Relaxed structures: Fm-3m K2Te(110) on Fd-3m MgAl2O4(110)

1 cell of K2Te(110) on 1 of MgAl2O4(110), with [1-10] along [1-10]; the film is strained by −0.9% and −0.9% in the plane and +0.8% along its normal. The learned potential PET-MAD placed the film on the substrate, for up to three pairs of terminations. DFT then relaxed up to 6 Å on each side of the interface, with the rest of the substrate held and the rest of the film rigid, and the same atoms of each slab alone.

The strained slab of Fm-3m K2Te(110) alone (14 K and 7 Te atoms), relaxed in r2SCAN+rVV10:
21
Lattice="5.7005 0 0 0 8.0617 0 0 0 30.24" pbc="T T F"
K 4.293 1.154 6.508
K 4.291 4.913 6.521
Te 1.439 3.036 6.593
Te 4.294 7.074 9.279
K 1.445 1.027 9.382
K 1.447 5.051 9.375
K 4.299 1.023 12.225
Te 1.448 3.042 12.224
K 4.298 5.06 12.224
K 1.448 1.03 15.122
K 1.448 5.054 15.122
Te 4.298 7.072 15.122
K 4.299 1.023 18.02
Te 1.448 3.042 18.019
K 4.298 5.06 18.019
K 1.443 1.035 20.866
K 1.445 5.05 20.867
Te 4.291 7.074 20.967
K 4.295 1.167 23.731
Te 1.441 3.041 23.653
K 4.293 4.921 23.732
